Relaxed point defects in MgSi23 (Pm-3n)

Each is one defect in a periodic cell, named by the atoms that it adds and removes. Nearby atoms may have rearranged, and its site needn't be the most stable one. Unless it was free, the lattice is the bulk crystal's, which may come from another functional.

One Mg vacancy (MgSi46), relaxed in r2SCAN:
47
Lattice="10.193 0 0 0 10.193 0 0 0 10.193" pbc="T T T"
Si 3.141 1.194 0
Si 7.052 1.194 0
Si 5.097 2.546 0
Si 5.097 7.647 0
Si 3.141 8.999 0
Si 7.052 8.999 0
Si 0 3.141 1.194
Si 0 7.052 1.194
Si 1.867 1.867 1.867
Si 8.326 1.867 1.867
Si 1.867 8.326 1.867
Si 8.326 8.326 1.867
Si 5.097 3.904 1.961
Si 5.097 6.289 1.961
Si 0 5.097 2.546
Si 1.194 0 3.141
Si 8.999 0 3.141
Si 3.224 3.224 3.224
Si 6.969 3.224 3.224
Si 3.224 6.969 3.224
Si 6.969 6.969 3.224
Si 1.961 5.097 3.904
Si 8.232 5.097 3.904
Si 2.546 0 5.097
Si 7.647 0 5.097
Si 3.904 1.961 5.097
Si 6.289 1.961 5.097
Mg 5.097 5.097 5.097
Si 3.904 8.232 5.097
Si 6.289 8.232 5.097
Si 1.961 5.097 6.289
Si 8.232 5.097 6.289
Si 3.224 3.224 6.969
Si 6.969 3.224 6.969
Si 3.224 6.969 6.969
Si 6.969 6.969 6.969
Si 1.194 0 7.052
Si 8.999 0 7.052
Si 0 5.097 7.647
Si 5.097 3.904 8.232
Si 5.097 6.289 8.232
Si 1.867 1.867 8.326
Si 8.326 1.867 8.326
Si 1.867 8.326 8.326
Si 8.326 8.326 8.326
Si 0 3.141 8.999
Si 0 7.052 8.999

One interstitial H atom (HMg2Si46, charge +1), loosely relaxed in r2SCAN:
49
Lattice="10.193 0 0 0 10.193 0 0 0 10.193" pbc="T T T"
Si 3.143 1.237 0.031
Si 5.093 2.589 0.017
H 9.542 0.808 0.702
Si 0.019 3.204 1.217
Si 10.169 7.081 1.198
Si 8.381 1.858 1.82
Si 1.862 1.893 1.898
Si 5.086 6.325 1.944
Si 1.852 8.357 1.868
Si 8.301 8.373 1.854
Si 5.087 3.94 1.976
Si 10.184 5.139 2.564
Si 1.173 0.026 3.156
Si 8.98 0.026 3.166
Si 3.217 3.242 3.245
Si 6.965 3.266 3.228
Si 3.225 6.976 3.228
Si 6.951 7.016 3.205
Si 1.946 5.114 3.914
Si 8.219 5.144 3.906
Si 2.547 0.026 5.101
Si 7.635 0.05 5.101
Si 3.907 1.981 5.114
Si 6.291 2.013 5.107
Mg 5.115 5.094 5.074
Si 3.907 8.266 5.082
Si 6.283 8.289 5.074
Si 1.971 5.114 6.288
Si 8.247 5.143 6.286
Si 3.274 6.958 6.923
Si 6.959 7.003 6.934
Si 8.997 0.065 7.048
Si 3.253 3.257 6.98
Si 6.985 3.278 6.982
Si 1.191 0.03 7.054
Si 0.011 5.123 7.641
Si 5.111 6.322 8.23
Si 8.34 1.931 8.334
Si 5.116 3.944 8.256
Si 1.909 8.324 8.285
Si 8.326 8.378 8.311
Si 1.874 1.898 8.35
Si 0.015 3.186 9.024
Si 0.009 7.071 8.997
Mg 0.209 9.795 9.928
Si 7.032 1.253 10.182
Si 5.094 7.684 10.184
Si 3.142 9.042 10.185
Si 7.042 9.059 10.178

One interstitial H atom (HMg2Si46, charge -1), loosely relaxed in r2SCAN:
49
Lattice="10.193 0 0 0 10.193 0 0 0 10.193" pbc="T T T"
Si 3.137 1.236 0.049
Si 5.12 2.553 0
Mg 0.047 0.018 0.107
Si 0.04 3.134 1.188
Si 10.173 7.048 1.185
Si 8.324 1.888 1.823
Si 1.868 8.298 1.819
Si 8.297 8.334 1.834
Si 1.827 1.788 1.918
Si 5.07 6.294 1.929
Si 5.087 3.904 1.962
Si 10.18 5.092 2.543
Si 8.947 0.036 3.086
Si 3.202 3.188 3.213
Si 6.961 3.261 3.219
Si 3.203 6.947 3.209
Si 6.93 6.975 3.194
Si 1.098 9.896 3.34
Si 1.948 5.075 3.892
Si 8.219 5.124 3.897
H 0.678 8.64 4.223
Si 2.614 0.032 5.124
Si 7.635 0.033 5.062
Si 3.937 1.991 5.119
Si 6.307 2.012 5.097
Mg 5.083 5.064 5.069
Si 3.903 8.229 5.08
Si 6.285 8.262 5.056
Si 1.98 5.102 6.281
Si 8.257 5.144 6.28
Si 3.245 6.961 6.944
Si 6.973 7.01 6.924
Si 9.02 0.035 7.004
Si 3.263 3.248 6.992
Si 7.008 3.275 6.965
Si 1.219 0.026 7.058
Si 0.018 5.125 7.638
Si 5.133 3.92 8.245
Si 5.112 6.305 8.198
Si 8.367 1.896 8.292
Si 1.862 8.352 8.32
Si 8.339 8.371 8.28
Si 1.894 1.886 8.352
Si 0.027 3.165 8.993
Si 10.191 7.092 8.992
Si 7.056 9.008 10.147
Si 7.086 1.201 10.151
Si 5.096 7.661 10.164
Si 3.139 9.028 10.17

One interstitial H atom (HMg2Si46, atomic moments summing to 0.2 μB), loosely relaxed in r2SCAN:
49
Lattice="10.193 0 0 0 10.193 0 0 0 10.193" pbc="T T T"
Si 3.183 1.199 0.025
Si 5.126 2.553 0.02
Si 5.097 7.643 0.001
Si 3.158 8.996 0
Si 10.186 3.166 1.192
Si 10.153 7.01 1.203
Si 1.891 1.932 1.837
Si 8.302 1.903 1.844
Si 1.864 8.241 1.814
Si 8.268 8.282 1.834
Si 5.077 3.902 1.99
Si 5.054 6.292 1.966
Si 0.908 10.187 2.545
Si 10.173 5.087 2.57
Si 8.862 10.191 3.057
Si 6.957 3.254 3.241
Si 6.941 6.95 3.214
Si 3.225 3.212 3.286
Si 3.201 6.953 3.252
Si 1.948 5.08 3.926
Si 8.223 5.108 3.921
H 1.818 10.151 4.128
Si 7.641 0.009 5.086
Si 6.324 1.986 5.116
Mg 5.119 5.112 5.145
Si 3.962 8.182 5.135
Si 6.326 8.228 5.087
Si 3.958 1.985 5.168
Si 2.759 10.177 5.349
Si 1.985 5.088 6.306
Si 8.261 5.116 6.299
Si 9.024 0.02 7.032
Si 3.261 3.246 7.022
Si 7.002 3.263 6.978
Si 3.255 6.935 6.987
Si 6.981 6.965 6.954
Si 1.21 0.005 7.135
Si 0.024 5.114 7.646
Si 5.128 6.286 8.241
Si 8.372 1.879 8.31
Si 5.145 3.912 8.264
Si 8.339 8.355 8.301
Si 1.889 1.888 8.375
Si 1.87 8.308 8.351
Si 0.019 3.169 9.004
Si 10.183 7.06 9.012
Mg 10.131 10.187 10.07
Si 7.075 1.198 10.163
Si 7.043 9.004 10.152

One interstitial He atom (HeMg4Si92), relaxed in r2SCAN with the lattice free:
97
Lattice="-10.1918 0.0004 -10.1921 10.1918 0.0004 -10.1921 0 -10.1949 -10.1917" pbc="T T T"
Mg -0.001 -10.191 -30.564
Si -1.194 -10.193 -27.425
Si 1.193 -10.193 -27.425
Si -2.55 -10.193 -25.467
Si 2.548 -10.193 -25.467
Si -3.232 -6.962 -23.602
Si 3.23 -6.962 -23.602
Si -1.194 -10.193 -23.509
Si 1.192 -10.193 -23.509
Si -0.001 -5.097 -22.918
Si -1.866 -8.328 -22.236
Si 1.865 -8.328 -22.236
Si -0.001 -7.055 -21.563
Si -0.001 -3.138 -21.564
Mg -0.001 -10.19 -20.368
Si -7.054 -9 -20.372
Si -3.139 -9 -20.37
Si 3.137 -9 -20.37
Si 7.053 -9 -20.372
Si -5.097 -7.645 -20.371
Si 5.095 -7.645 -20.371
Si -0.001 -7.054 -19.176
Si -0.001 -3.137 -19.177
Si -8.327 -8.328 -18.506
Si -1.866 -8.329 -18.505
Si 1.864 -8.329 -18.505
Si 8.326 -8.328 -18.506
Si -1.866 -1.863 -18.506
Si 1.864 -1.863 -18.506
Si -5.096 -6.29 -18.413
Si 5.094 -6.29 -18.413
Si -5.097 -3.903 -18.414
Si 5.095 -3.903 -18.414
Si -0.001 -5.094 -17.822
Si -6.961 -6.962 -17.14
Si -3.231 -6.962 -17.14
Si 3.229 -6.962 -17.14
Si 6.96 -6.962 -17.14
Si -3.232 -3.229 -17.141
Si 3.231 -3.229 -17.141
Si -8.235 -5.097 -16.469
Si -1.961 -5.093 -16.469
Si 1.959 -5.093 -16.469
Si 8.233 -5.097 -16.469
Si -6.289 -8.235 -15.275
Si -3.902 -8.236 -15.275
Si 3.9 -8.236 -15.275
Si 6.287 -8.235 -15.275
He -0.001 -7.645 -15.268
Mg -5.095 -5.098 -15.275
Mg 5.093 -5.098 -15.275
Si -6.291 -1.958 -15.275
Si -3.905 -1.956 -15.275
Si 3.903 -1.956 -15.275
Si 6.289 -1.958 -15.275
Si -8.235 -5.097 -14.082
Si -1.961 -5.093 -14.082
Si 1.959 -5.093 -14.082
Si 8.233 -5.097 -14.082
Si -3.231 -6.961 -13.41
Si 3.229 -6.961 -13.41
Si -6.962 -3.232 -13.41
Si -3.232 -3.229 -13.409
Si 3.231 -3.229 -13.409
Si 6.96 -3.232 -13.41
Si -0.001 -5.094 -12.728
Si -5.096 -6.29 -12.137
Si 5.094 -6.29 -12.137
Si -5.097 -3.903 -12.137
Si 5.095 -3.903 -12.137
Si -1.866 -8.329 -12.045
Si 1.864 -8.329 -12.045
Si -8.327 -1.866 -12.044
Si -1.866 -1.863 -12.045
Si 1.864 -1.863 -12.045
Si 8.325 -1.866 -12.044
Si -0.001 -7.054 -11.374
Si -0.001 -3.137 -11.373
Si -5.097 -2.548 -10.179
Si 5.095 -2.548 -10.179
Si -7.054 -1.192 -10.179
Si -3.139 -1.192 -10.179
Si 3.137 -1.192 -10.179
Si 7.053 -1.192 -10.179
Si -0.001 -7.056 -8.987
Si -0.001 -3.139 -8.987
Si -1.867 -1.867 -8.315
Si 1.865 -1.867 -8.315
Si -0.001 -5.097 -7.632
Si -1.194 -0.002 -7.043
Si 1.193 -0.002 -7.043
Si -3.231 -3.233 -6.948
Si 3.23 -3.233 -6.948
Si -2.548 -0.001 -5.083
Si 2.547 -0.001 -5.083
Si -1.194 -0.003 -3.123
Si 1.193 -0.003 -3.123

One interstitial Zn atom (Mg4Si92Zn), relaxed in r2SCAN with the lattice free:
97
Lattice="-10.1892 0 -10.1953 0 10.1892 -10.1953 0 -10.1892 -10.1953" pbc="T T T"
Si -9.007 -0.019 -27.459
Si -7.65 -0.019 -25.502
Si -6.966 -3.251 -23.641
Si -6.966 3.212 -23.641
Si -9 -0.019 -23.541
Si -8.327 -1.887 -22.271
Si -8.327 1.848 -22.271
Si -5.102 -2.567 -20.408
Si -7.057 -1.211 -20.401
Si -3.146 -1.211 -20.401
Mg -10.17 -0.019 -20.402
Mg -0.034 -0.019 -20.402
Si -7.057 1.172 -20.401
Si -3.146 1.172 -20.401
Si -5.102 2.528 -20.408
Si -8.334 -8.344 -18.537
Si -8.33 -1.884 -18.537
Si -1.873 -1.884 -18.537
Si -8.33 1.845 -18.537
Si -1.873 1.845 -18.537
Si -8.334 8.305 -18.537
Si -5.102 -6.303 -18.447
Si -5.102 -3.915 -18.448
Si -5.102 3.877 -18.448
Si -5.102 6.264 -18.447
Zn -5.102 -0.019 -17.855
Si -8.998 -0.019 -17.262
Si -1.206 -0.019 -17.262
Si -6.966 -6.977 -17.173
Si -6.966 -3.248 -17.173
Si -3.237 -3.248 -17.173
Si -6.966 3.209 -17.173
Si -3.237 3.209 -17.173
Si -6.966 6.938 -17.173
Si -8.24 -5.112 -16.501
Si -1.963 -5.112 -16.501
Si -8.24 5.073 -16.501
Si -1.963 5.073 -16.501
Si -6.294 -8.252 -15.309
Si -3.909 -8.252 -15.309
Mg -5.102 -5.087 -15.308
Si -6.293 -1.975 -15.309
Si -3.91 -1.975 -15.309
Si -7.649 -0.019 -15.302
Si -2.554 -0.019 -15.302
Si -6.293 1.936 -15.309
Si -3.91 1.936 -15.309
Mg -5.102 5.049 -15.308
Si -6.294 8.213 -15.309
Si -3.909 8.213 -15.309
Si -8.24 -5.111 -14.115
Si -1.964 -5.111 -14.115
Si -8.24 5.072 -14.115
Si -1.964 5.072 -14.115
Si -3.237 -6.977 -13.446
Si -6.969 -3.245 -13.439
Si -3.234 -3.245 -13.439
Si -6.969 3.206 -13.439
Si -3.234 3.206 -13.439
Si -3.237 6.938 -13.446
Si -9.007 -0.019 -13.343
Si -1.197 -0.019 -13.343
Si -0.007 -5.114 -12.757
Si -0.007 5.075 -12.757
Si -5.102 -6.304 -12.172
Si -5.102 -3.918 -12.169
Si -5.102 3.879 -12.169
Si -5.102 6.265 -12.172
Si -1.876 -8.341 -12.076
Si -8.333 -1.884 -12.069
Si -1.87 -1.884 -12.069
Si -8.333 1.845 -12.069
Si -1.87 1.845 -12.069
Si -1.876 8.302 -12.076
Si -0.01 -7.071 -11.4
Si -0.004 -3.157 -11.4
Si -0.004 3.119 -11.4
Si -0.01 7.032 -11.4
Si -5.102 -2.567 -10.208
Si -7.058 -1.212 -10.206
Si -3.145 -1.212 -10.206
Si -7.058 1.173 -10.206
Si -3.145 1.173 -10.206
Si -5.102 2.529 -10.208
Si -0.009 -7.07 -9.014
Si -0.005 -3.158 -9.014
Si -0.005 3.119 -9.014
Si -0.009 7.032 -9.014
Si -1.87 -1.884 -8.342
Si -1.87 1.845 -8.342
Si -0.007 -5.114 -7.66
Si -0.007 5.075 -7.66
Si -1.196 -0.019 -7.068
Si -3.237 -3.251 -6.978
Si -3.237 3.213 -6.978
Si -2.554 -0.019 -5.111
Si -1.203 -0.019 -3.15

One interstitial Li atom (LiMg4Si92), relaxed in r2SCAN with the lattice free:
97
Lattice="-10.1949 -10.188 0 -0.0017 10.1897 -10.191 0.0018 -10.1898 -10.1912" pbc="T T T"
Si -8.323 -8.32 -18.525
Si -1.861 -1.869 -18.528
Si -5.096 -6.288 -18.433
Si -5.109 -3.903 -18.441
Si -8.992 -10.191 -17.254
Si -1.186 0 -17.257
Si -6.962 -6.957 -17.16
Si -3.242 -3.231 -17.166
Si -8.236 -5.094 -16.487
Si -1.96 -5.1 -16.494
Si -7.638 -10.188 -15.295
Si -6.285 -8.226 -15.295
Si -3.9 -8.233 -15.295
Mg -5.098 -5.103 -15.294
Li -1.148 -2.49 -15.315
Si -6.307 -1.958 -15.295
Si -3.917 -1.953 -15.295
Si -2.554 0.019 -15.295
Si -8.236 -5.094 -14.103
Si -1.959 -5.099 -14.096
Si -6.957 -13.417 -13.43
Si -6.962 -6.957 -13.43
Si -3.233 -6.971 -13.424
Si -6.966 -3.229 -13.426
Si -3.24 -3.23 -13.425
Si -3.23 3.235 -13.426
Si -8.993 -10.191 -13.337
Si -1.186 -0.001 -13.334
Si -10.189 -15.285 -12.746
Si -10.194 -5.094 -12.749
Si -5.096 -6.288 -12.157
Si -8.324 -12.055 -12.065
Si -8.324 -8.32 -12.066
Si -1.861 -8.328 -12.064
Si -5.108 -3.903 -12.15
Si -8.329 -1.864 -12.062
Si -1.86 -1.868 -12.062
Si -1.869 1.87 -12.062
Si -10.191 -17.249 -11.389
Si -10.189 -13.326 -11.394
Si -10.192 -7.053 -11.395
Si -10.193 -3.138 -11.393
Si -5.094 -12.734 -10.203
Si -7.053 -11.38 -10.199
Si -3.136 -11.381 -10.203
Mg -10.191 -10.175 -10.196
Si -7.053 -8.995 -10.201
Si -3.136 -8.997 -10.2
Si -5.094 -7.642 -10.199
Si -5.095 -2.544 -10.196
Si -7.054 -1.19 -10.2
Si -3.137 -1.191 -10.196
Si -7.055 1.195 -10.198
Si -3.138 1.193 -10.2
Si -5.096 2.547 -10.2
Si -10.19 -17.243 -9.004
Si -10.192 -13.328 -9.006
Si -10.193 -7.059 -9.01
Si -10.191 -3.137 -9.005
Si -8.328 -12.053 -8.337
Si -8.326 -8.323 -8.336
Si -1.867 -8.318 -8.337
Si -8.326 -1.866 -8.335
Si -1.862 -1.866 -8.336
Si -1.863 1.861 -8.335
Si -5.096 -6.287 -8.244
Si -5.093 -3.902 -8.24
Si -10.191 -5.095 -7.653
Si -10.192 -15.284 -7.65
Si -9.001 -10.188 -7.064
Si -1.189 -0.002 -7.062
Si -6.964 -13.419 -6.972
Si -6.962 -6.959 -6.973
Si -3.228 -6.954 -6.973
Si -6.958 -3.228 -6.969
Si -3.228 -3.229 -6.969
Si -3.235 3.218 -6.975
Si -8.233 -5.091 -6.297
Si -1.954 -5.092 -6.295
Si -7.65 -10.184 -5.104
Si -6.295 -8.226 -5.104
Si -3.913 -8.206 -5.104
Mg -5.081 -5.103 -5.104
Si -6.286 -1.957 -5.104
Si -3.899 -1.955 -5.104
Si -2.543 0 -5.104
Si -8.233 -5.091 -3.911
Si -1.955 -5.092 -3.912
Si -6.962 -6.959 -3.235
Si -3.228 -3.229 -3.239
Si -9.001 -10.188 -3.143
Si -1.189 -0.002 -3.145
Si -5.097 -6.287 -1.964
Si -5.093 -3.902 -1.968
Si -8.326 -8.323 -1.872
Si -1.862 -1.866 -1.872
Mg -10.19 -10.177 -0.011

One interstitial B atom (BMg4Si92), relaxed in r2SCAN with the lattice free:
97
Lattice="-10.1755 -0.0128 -10.1705 0.0224 10.1685 -10.1801 10.1923 -10.1757 -0.0296" pbc="T T T"
Si -1.836 1.85 -18.471
Si -5.058 3.901 -18.383
Si -5.062 6.283 -18.376
Si -8.281 8.446 -18.446
Si -1.163 -0.011 -17.205
Si 1.231 0.228 -17.221
Si -3.186 3.227 -17.117
Si -6.935 7.008 -17.125
Si -8.191 5.122 -16.441
Si -1.917 5.097 -16.447
Si -2.519 -0.005 -15.259
Si 2.583 0.024 -15.27
Si -3.867 1.958 -15.257
Si -3.873 8.237 -15.262
Si -6.247 1.965 -15.246
Mg -5.047 5.094 -15.239
Si -6.256 8.247 -15.245
Si -8.205 5.123 -14.053
Si -1.919 5.09 -14.068
Si -3.182 -3.24 -13.403
Si 3.259 -3.195 -13.409
Si -3.188 3.226 -13.399
Si 3.277 3.229 -13.421
Si -6.916 3.27 -13.405
Si -3.221 6.937 -13.419
Si -1.154 -0.002 -13.312
Si 1.228 0.01 -13.314
Si 0.057 -5.122 -12.675
Si 0.041 5.09 -12.721
Si -8.295 1.852 -12.126
Si -5.039 3.921 -12.126
Si -5.07 6.295 -12.12
Si -1.829 -1.865 -12.034
Si 1.892 -1.85 -12.033
Si -1.813 1.866 -12.042
Si 1.905 1.873 -12.04
Si -1.87 8.301 -12.039
Si 0.035 -3.137 -11.357
Si 0.043 3.143 -11.36
Si 0.012 7.042 -11.354
Si 0.086 -7.063 -11.242
Si -6.419 0.917 -11.025
Mg 9.753 -0.197 -10.324
Si -5.034 -2.57 -10.165
Si 5.099 -2.562 -10.175
Si -7.017 -1.263 -10.227
Si -3.099 -1.178 -10.171
Si 3.162 -1.181 -10.17
Si 7.049 -1.193 -10.183
Mg 0.019 0.001 -10.181
Si -3.055 1.208 -10.161
Si 3.167 1.204 -10.168
Si 7.073 1.201 -10.176
Si -4.994 2.569 -10.177
Si 5.119 2.569 -10.176
Si -8.355 0.93 -9.628
Si 0.023 -3.128 -8.974
Si 0.031 3.167 -8.975
Si 0.051 7.107 -8.964
Si 0.126 -7.133 -8.794
Si 1.887 -1.856 -8.31
Si 8.33 -1.862 -8.305
Si -1.837 -1.848 -8.301
Si -1.823 1.884 -8.284
Si 1.891 1.886 -8.307
Si 5.02 -6.326 -8.206
Si 5.097 -3.932 -8.227
B 1.692 -8.195 -8.011
Si 0.022 -5.074 -7.609
Si 0.027 5.13 -7.62
Si 3.077 -7.079 -7.059
Si 6.963 -3.244 -6.953
Si -1.161 0.013 -7.021
Si 1.224 0.014 -7.039
Si -3.213 -3.204 -6.937
Si 3.252 -3.235 -6.945
Si -3.244 3.229 -6.94
Si 3.252 3.257 -6.935
Si 1.989 -5.107 -6.281
Si 8.254 -5.094 -6.289
Si 3.908 -8.194 -5.127
Si 6.294 -8.205 -5.092
Mg 5.085 -5.134 -5.134
Si 3.93 -1.95 -5.09
Si 6.311 -1.956 -5.093
Si -2.54 0.022 -5.079
Si 2.584 0.01 -5.088
Si 1.978 -5.078 -3.898
Si 8.278 -5.093 -3.891
Si 6.994 -6.947 -3.223
Si 3.25 -3.216 -3.224
Si 1.184 -0.015 -3.174
Si -1.197 0.011 -3.119
Si 5.118 -6.273 -1.966
Si 5.125 -3.893 -1.964
Si 1.85 -1.882 -1.895
Si 8.376 -8.287 -1.84
